Relaxed structures from a DFT study of Cu on Al's site in NiAl (Pm-3m)

They can include metastable forms and reference structures, such as a clean host or a free molecule. Learned potentials proposed many of the starting structures, and made any amorphous part.

A periodic cell (Al63CuNi64), relaxed in PBEsol:
128
Lattice="11.4477 0 0 0 11.4477 0 0 0 11.4477" pbc="T T T"
Ni 5.72 0.006 0.005
Ni 8.592 0.006 0.005
Ni 5.721 2.856 0.005
Ni 8.592 2.856 0.005
Ni 0.008 5.719 0.005
Ni 2.857 5.719 0.005
Ni 0.008 8.592 0.005
Ni 2.857 8.591 0.005
Cu 1.433 1.431 1.429
Al 4.242 1.431 1.43
Al 7.156 1.431 1.43
Al 10.071 1.431 1.43
Al 1.433 4.24 1.429
Al 4.296 4.295 1.43
Al 7.156 4.291 1.43
Al 10.016 4.295 1.43
Al 1.432 7.155 1.43
Al 4.292 7.155 1.43
Al 7.156 7.155 1.43
Al 10.02 7.155 1.43
Al 4.296 10.015 1.43
Al 7.156 10.019 1.43
Al 10.016 10.015 1.43
Al 1.433 10.07 1.43
Ni 5.72 0.007 2.855
Ni 8.592 0.007 2.855
Ni 2.882 2.881 2.88
Ni 5.72 2.856 2.855
Ni 8.592 2.856 2.855
Ni 11.431 2.88 2.88
Ni 0.008 5.718 2.854
Ni 2.857 5.718 2.854
Ni 5.726 5.725 2.861
Ni 8.586 5.725 2.861
Ni 0.008 8.592 2.854
Ni 2.857 8.591 2.854
Ni 5.726 8.585 2.861
Ni 8.586 8.585 2.861
Ni 2.882 11.43 2.88
Ni 11.431 11.43 2.88
Al 1.433 1.431 4.24
Al 4.296 1.431 4.294
Al 7.156 1.431 4.29
Al 10.016 1.431 4.294
Al 1.432 4.295 4.294
Al 4.293 4.292 4.291
Al 7.156 4.29 4.288
Al 10.019 4.292 4.291
Al 1.432 7.155 4.29
Al 4.291 7.155 4.288
Al 7.156 7.155 4.294
Al 10.022 7.155 4.288
Al 1.432 10.015 4.294
Al 4.294 10.018 4.291
Al 7.156 10.02 4.288
Al 10.019 10.018 4.291
Ni 0.008 0.006 5.718
Ni 2.857 0.007 5.718
Ni 5.727 0 5.724
Ni 8.586 0 5.724
Ni 0.008 2.856 5.718
Ni 2.857 2.856 5.718
Ni 5.727 2.863 5.724
Ni 8.586 2.863 5.724
Ni 0.001 5.725 5.724
Ni 2.863 5.725 5.724
Ni 5.723 5.722 5.721
Ni 8.589 5.722 5.721
Ni 0.001 8.584 5.724
Ni 2.864 8.584 5.724
Ni 5.723 8.587 5.721
Ni 8.589 8.588 5.721
Al 1.432 1.431 7.154
Al 4.293 1.431 7.154
Al 7.156 1.431 7.153
Al 10.02 1.431 7.154
Al 1.432 4.291 7.154
Al 4.291 4.29 7.154
Al 7.156 4.296 7.153
Al 10.022 4.29 7.154
Al 1.432 7.155 7.154
Al 4.297 7.155 7.154
Al 7.156 7.155 7.153
Al 10.016 7.155 7.154
Al 1.432 10.018 7.154
Al 4.291 10.02 7.154
Al 7.156 10.014 7.153
Al 10.022 10.02 7.154
Ni 0.007 0.006 8.59
Ni 2.857 0.006 8.589
Ni 5.727 0 8.583
Ni 8.586 0 8.583
Ni 0.007 2.856 8.59
Ni 2.857 2.856 8.59
Ni 5.727 2.863 8.583
Ni 8.586 2.863 8.583
Ni 0.001 5.726 8.584
Ni 2.864 5.726 8.583
Ni 5.724 5.723 8.586
Ni 8.589 5.722 8.586
Ni 0.001 8.584 8.583
Ni 2.864 8.584 8.583
Ni 5.724 8.587 8.586
Ni 8.589 8.587 8.586
Al 4.297 1.431 10.013
Al 7.156 1.431 10.017
Al 10.016 1.431 10.013
Al 1.432 4.295 10.013
Al 4.294 4.293 10.016
Al 7.156 4.29 10.019
Al 10.018 4.292 10.016
Al 1.432 7.155 10.018
Al 4.291 7.155 10.019
Al 7.156 7.155 10.013
Al 10.022 7.155 10.019
Al 1.432 10.015 10.013
Al 4.294 10.017 10.016
Al 7.156 10.02 10.019
Al 10.019 10.017 10.016
Al 1.433 1.431 10.068
Ni 2.883 2.881 11.427
Ni 11.43 2.881 11.427
Ni 5.727 5.725 11.446
Ni 8.586 5.726 11.446
Ni 5.726 8.584 11.446
Ni 8.586 8.585 11.446
Ni 2.883 11.429 11.427
Ni 11.43 11.429 11.427
